Relaxed surfaces of SrIr2AsSi (P4/mmm)

Miller indices refer to the conventional cell with roughly a = 4.1 Å, c = 11.1 Å. A slab's termination, or an adsorbate's site, needn't be the most stable one. Unless it was free, the lattice is the bulk crystal's, which may come from another functional.

A (001) slab (4 As, 8 Ir, 4 Si and 4 Sr atoms), relaxed in r2SCAN:
20
Lattice="5.7877 0 0 0 5.7877 0 0 0 26.7442" pbc="T T F"
Sr 0 0 8.154
As 2.894 0 9.269
As 0 2.894 9.269
Ir 1.452 1.452 10.695
Ir 4.336 1.452 10.695
Ir 1.452 4.336 10.695
Ir 4.336 4.336 10.695
Si 0 0 11.888
Si 2.894 2.894 11.906
Sr 2.894 0 13.372
Sr 0 2.894 13.372
Si 0 0 14.839
Si 2.894 2.894 14.856
Ir 1.442 1.442 16.049
Ir 4.346 1.442 16.049
Ir 1.442 4.346 16.049
Ir 4.346 4.346 16.049
As 2.894 0 17.475
As 0 2.894 17.475
Sr 2.894 2.894 18.59

A (112) slab (8 As, 16 Ir, 8 Si and 8 Sr atoms), relaxed in r2SCAN:
40
Lattice="5.7877 0 0 0 12.7353 0 0 0 24.6361" pbc="T T F"
As 0 7.263 7.528
Si 0 1.507 7.974
Sr 2.894 2.933 8.115
Sr 2.894 8.903 8.24
Ir 1.483 12.593 8.591
Ir 4.305 12.593 8.591
Ir 1.386 5.742 8.732
Ir 4.402 5.742 8.732
As 0 10.676 8.895
Si 0 3.911 9.261
Si 2.894 0.045 10.412
As 2.894 6.047 10.529
Sr 0 7.569 10.931
Ir 1.42 10.957 10.959
Ir 4.368 10.957 10.959
Sr 0 1.199 11.068
Ir 1.458 4.093 11.145
Ir 4.33 4.093 11.145
As 2.894 9.092 11.567
Si 2.894 2.341 11.786
Si 0 11.293 12.85
As 0 4.543 13.069
Ir 1.436 9.541 13.491
Ir 4.351 9.541 13.491
Sr 2.894 12.435 13.568
Ir 1.474 2.677 13.677
Ir 4.314 2.677 13.677
Sr 2.894 6.065 13.705
As 0 7.587 14.107
Si 0 0.854 14.224
Si 2.894 9.723 15.375
As 2.894 2.959 15.741
Ir 1.508 7.892 15.904
Ir 4.28 7.892 15.904
Ir 1.411 1.042 16.045
Ir 4.377 1.042 16.045
Sr 0 4.731 16.396
Sr 0 10.702 16.521
Si 2.894 12.127 16.662
As 2.894 6.372 17.108

A (101) slab (6 As, 12 Ir, 6 Si and 6 Sr atoms), relaxed in r2SCAN:
30
Lattice="4.0925 0 0 0 12.0598 0 0 0 25.9926" pbc="T T F"
As 2.046 1.648 7.541
Si 0 7.718 7.782
Ir 0 2.384 8.375
Ir 2.046 8.348 8.504
Sr 2.046 4.896 8.633
Sr 0 11.012 8.643
Ir 2.046 1.695 10.163
Ir 0 7.268 10.23
Si 0 2.801 10.63
As 2.046 8.482 10.844
Si 0 5.266 11.541
As 2.046 11.708 11.494
Ir 2.046 6.338 12.049
Ir 0 0.877 12.06
Sr 2.046 3.252 12.996
Sr 0 9.282 12.996
Ir 2.046 0.166 13.944
Ir 0 5.627 13.932
Si 0 1.239 14.451
As 2.046 6.857 14.498
As 2.046 10.082 15.149
Si 0 3.704 15.363
Ir 2.046 4.809 15.829
Ir 0 11.296 15.762
Sr 0 7.552 17.35
Sr 2.046 1.609 17.359
Ir 2.046 10.217 17.489
Ir 0 4.12 17.618
Si 0 10.846 18.211
As 2.046 4.857 18.452

A (102) slab (16 As, 32 Ir, 16 Si and 16 Sr atoms), relaxed in r2SCAN:
80
Lattice="8.185 0 0 0 13.9888 0 0 0 28.6753" pbc="T T F"
Sr 2.046 3.847 7.784
Ir 6.139 0.317 8.185
Ir 2.046 0.43 8.189
Si 4.125 1.34 8.628
Si 8.153 1.34 8.628
As 6.139 11.905 8.579
As 2.046 11.966 8.564
As 2.046 6.934 8.982
Sr 0.032 9.42 9.346
Sr 4.061 9.42 9.346
As 6.139 6.596 9.483
Ir 0.008 12.95 9.491
Ir 4.084 12.95 9.491
Ir 0.109 5.718 9.566
Ir 3.984 5.718 9.566
Si 4.115 3.446 10.27
Si 8.163 3.446 10.27
Ir 2.046 4.329 10.993
Ir 6.139 4.47 10.961
Sr 2.046 1.109 11.111
Sr 6.139 1.101 11.106
Ir 2.046 11.651 11.074
Ir 6.139 11.657 11.076
As 6.139 9.294 11.837
Si 0.001 12.617 11.804
Si 4.092 12.617 11.804
As 2.046 9.299 11.851
Sr 0.008 6.795 12.544
Sr 4.084 6.795 12.544
Ir 4.11 3.19 12.664
Ir 8.168 3.19 12.664
Ir 4.099 10.411 12.694
Ir 8.178 10.411 12.694
As 2.046 4.29 13.409
As 6.139 4.319 13.408
Si 4.097 1.039 13.626
Si 8.181 1.039 13.626
Ir 2.046 2.007 14.348
Ir 2.046 9.197 14.324
Ir 6.139 9.208 14.327
Sr 2.046 12.596 14.334
Sr 6.139 12.608 14.341
Ir 6.139 2.018 14.351
Si 0.004 10.177 15.049
Si 4.088 10.177 15.049
As 2.046 6.896 15.267
As 6.139 6.925 15.267
Ir 0.007 0.804 15.982
Ir 4.086 0.804 15.982
Ir 0.018 8.025 16.011
Ir 4.075 8.025 16.011
Sr 4.101 4.42 16.132
Sr 8.177 4.42 16.132
As 2.046 1.921 16.839
As 6.139 1.916 16.824
Si -0.001 12.587 16.871
Si 4.093 12.587 16.871
Sr 2.046 10.114 17.57
Sr 6.139 10.106 17.564
Ir 2.046 13.547 17.6
Ir 6.139 13.553 17.601
Ir 2.046 6.745 17.714
Ir 6.139 6.886 17.683
Si 0.022 7.769 18.405
Si 4.07 7.769 18.405
Ir 4.202 5.498 19.109
Ir 8.076 5.498 19.109
As 2.046 4.619 19.193
Ir 4.101 12.254 19.185
Ir 8.177 12.254 19.185
Sr 4.124 1.796 19.329
Sr 8.153 1.796 19.329
As 6.139 4.281 19.693
Si 0.032 9.876 20.047
Si 4.06 9.876 20.047
As 6.139 13.239 20.111
As 2.046 13.299 20.097
Ir 6.139 10.785 20.486
Ir 2.046 10.898 20.49
Sr 6.139 7.368 20.892

A (001) slab (2 As, 4 Ir, 2 Si and 2 Sr atoms), relaxed in r2SCAN with the first 5 atoms held:
10
Lattice="4.0925 0 0 0 4.0925 0 0 0 25.0908" pbc="T T F"
Si 0 0 10.31
Sr 2.046 2.046 11.719
Si 0 0 13.128
Ir 2.046 0 14.347
Ir 0 2.046 14.347
As 2.046 2.046 7.735
Ir 2.046 0 9.1
Ir 0 2.046 9.1
As 2.046 2.046 15.795
Sr 0 0 17.007

A (113) slab (20 As, 40 Ir, 20 Si and 20 Sr atoms), relaxed in r2SCAN:
100
Lattice="11.5754 0 0 2.8938 14.285 0 0 0 26.8905" pbc="T T F"
Sr 11.576 1.05 7.726
Si 2.922 5.488 8.256
Si 8.653 5.487 8.26
As 2.964 1.77 8.57
As 8.611 1.769 8.565
Ir 1.48 3.728 8.591
Ir 10.097 3.727 8.591
Ir 4.378 3.756 8.619
Ir 7.197 3.755 8.619
Sr 11.58 6.83 8.621
Sr 5.783 6.901 8.609
As 2.89 11.24 8.651
As 8.687 11.181 8.666
Ir 4.248 9.538 9.671
Ir 7.325 9.501 9.676
Ir 10.041 9.491 9.668
Ir 13.114 9.529 9.663
Sr 11.518 12.606 9.75
Sr 5.845 12.602 9.752
Si 2.896 7.612 9.87
Si 8.68 7.582 9.88
Si 11.575 3.527 10.356
Si 5.787 3.566 10.434
Ir 1.446 1.604 10.591
Ir 4.353 1.634 10.62
Ir 7.221 1.634 10.615
Ir 10.131 1.604 10.586
As 2.896 13.877 10.779
As 8.68 13.919 10.798
Sr 2.891 4.575 11.264
Sr 8.684 4.57 11.269
As 5.786 9.469 11.47
As 11.578 9.461 11.461
Ir 4.35 7.448 11.748
Ir 13.015 7.444 11.746
Ir 7.222 7.442 11.757
Ir 10.141 7.437 11.755
Si 5.786 5.614 12.126
Si 11.577 5.609 12.109
Sr 2.892 10.829 12.223
Sr 8.683 10.805 12.235
Si 2.895 1.607 12.47
Si 8.681 1.605 12.464
Ir 4.314 14.08 12.836
Ir 7.263 14.082 12.847
Ir 10.098 14.084 12.841
Ir 13.051 14.081 12.83
As 5.788 12.148 13.173
As 11.575 12.152 13.169
Sr 11.575 2.742 13.418
Sr 5.788 2.749 13.472
As 2.894 7.628 13.717
As 8.682 7.624 13.722
Ir 1.418 5.694 14.044
Ir 10.159 5.692 14.049
Ir 4.367 5.696 14.054
Ir 7.206 5.695 14.061
Si 2.893 3.884 14.42
Si 8.683 3.886 14.427
Sr 5.789 8.948 14.668
Sr 11.574 8.972 14.656
Si 2.895 14.163 14.764
Si 8.68 14.167 14.782
Ir 4.331 12.328 15.143
Ir 7.242 12.332 15.144
Ir 10.116 12.34 15.136
Ir 13.035 12.335 15.133
As 2.896 10.307 15.421
As 8.679 10.315 15.43
Sr 2.897 0.916 15.627
Sr 8.679 0.921 15.622
As 5.786 5.899 16.112
As 11.577 5.857 16.092
Ir 1.435 3.857 16.27
Ir 4.342 3.887 16.3
Ir 7.232 3.888 16.304
Ir 10.142 3.858 16.275
Si 11.576 1.926 16.456
Si 5.788 1.964 16.534
Si 5.786 12.164 17.021
Si 11.577 12.194 17.011
Sr 2.836 7.174 17.138
Sr 8.739 7.171 17.141
Ir 4.434 10.238 17.22
Ir 7.143 10.247 17.228
Ir 10.216 10.285 17.223
Ir 12.932 10.275 17.214
As 5.792 8.536 18.239
As 11.57 8.595 18.225
Ir 1.41 1.736 18.272
Ir 10.166 1.736 18.272
Ir 4.308 1.764 18.3
Ir 7.267 1.764 18.3
As 2.824 3.722 18.321
As 8.752 3.722 18.326
Sr 2.898 12.875 18.281
Sr 8.677 12.946 18.27
Si 2.866 0.004 18.635
Si 8.71 0.005 18.63
Sr 5.787 4.441 19.164

A (113) slab (10 As, 20 Ir, 10 Si and 10 Sr atoms), relaxed in r2SCAN with the first 18 atoms held:
50
Lattice="5.7877 0 0 2.8938 14.285 0 0 0 26.5979" pbc="T T F"
As 5.788 9.455 11.291
Ir 4.341 7.471 11.595
Ir 7.235 7.471 11.595
Si 5.788 5.623 12.004
Sr 2.894 10.768 12.296
Si 2.894 1.627 12.589
Ir 4.341 14.064 12.997
Ir 7.235 14.064 12.997
As 5.788 12.081 13.301
Sr 5.788 2.746 13.445
As 2.894 7.696 13.589
Ir 1.447 5.712 13.893
Ir 4.341 5.712 13.893
Si 2.894 3.865 14.302
Sr 5.788 9.009 14.594
Si 2.894 14.153 14.887
Ir 4.341 12.306 15.295
Ir 7.235 12.306 15.295
Sr 5.788 0.628 7.894
Si 2.894 5.26 8.101
Ir 1.444 3.53 8.54
Ir 4.344 3.53 8.54
As 2.894 1.562 8.631
Sr 5.788 6.729 8.578
As 2.894 11.322 8.592
Ir 4.236 9.552 9.524
Ir 7.339 9.552 9.524
Si 2.894 7.63 9.722
Sr 5.788 12.54 9.924
Si 5.788 3.431 10.351
Ir 1.451 1.52 10.7
Ir 4.337 1.52 10.7
As 2.894 13.808 10.979
Sr 2.894 4.545 11.147
As 2.894 10.287 15.525
Sr 2.894 0.915 15.719
As 5.788 5.867 15.912
Ir 1.443 3.889 16.188
Ir 4.345 3.889 16.188
Si 5.788 1.968 16.482
Sr 2.894 7.091 17.173
Si 5.788 12.193 17.177
Ir 4.404 10.283 17.337
Ir 7.172 10.283 17.337
As 2.894 3.798 18.212
As 5.788 8.56 18.198
Ir 1.43 1.847 18.283
Ir 4.358 1.847 18.283
Sr 2.894 13.02 18.406
Si 2.894 0.131 18.727

A (103) slab (8 As, 16 Ir, 8 Si and 8 Sr atoms), relaxed in r2SCAN:
40
Lattice="4.0925 0 0 0 16.7161 0 0 0 25.4262" pbc="T T F"
As 2.046 5.465 8.046
Ir 0 4.4 8.228
As 2.046 10.452 8.211
Si 0 2.068 8.416
Ir 2.046 12.924 8.372
Sr 2.046 16.254 8.408
Sr 0 7.896 8.573
Si 0 13.724 9.029
Ir 2.046 2.779 9.33
Ir 0 11.253 9.325
Ir 0 1.102 10.599
Ir 2.046 9.662 10.615
Si 0 15.446 10.973
As 2.046 7.234 11.09
Sr 0 4.689 11.257
Sr 2.046 12.997 11.423
Si 0 10.456 11.508
As 2.046 2.001 11.595
Ir 2.046 16.262 11.864
Ir 0 8.182 12.083
Ir 0 14.914 13.343
Ir 2.046 6.834 13.563
As 2.046 4.379 13.831
Si 0 12.64 13.918
Sr 2.046 10.099 14.003
Sr 0 1.69 14.169
As 2.046 15.862 14.336
Si 0 7.65 14.454
Ir 0 5.278 14.828
Ir 2.046 13.434 14.811
Ir 2.046 3.601 16.096
Ir 0 11.843 16.101
Si 0 9.372 16.397
Sr 0 15.199 16.854
Si 0 4.311 17.011
Sr 2.046 6.842 17.018
Ir 2.046 10.172 17.054
Ir 0 1.979 17.199
As 2.046 12.644 17.215
As 2.046 0.915 17.381
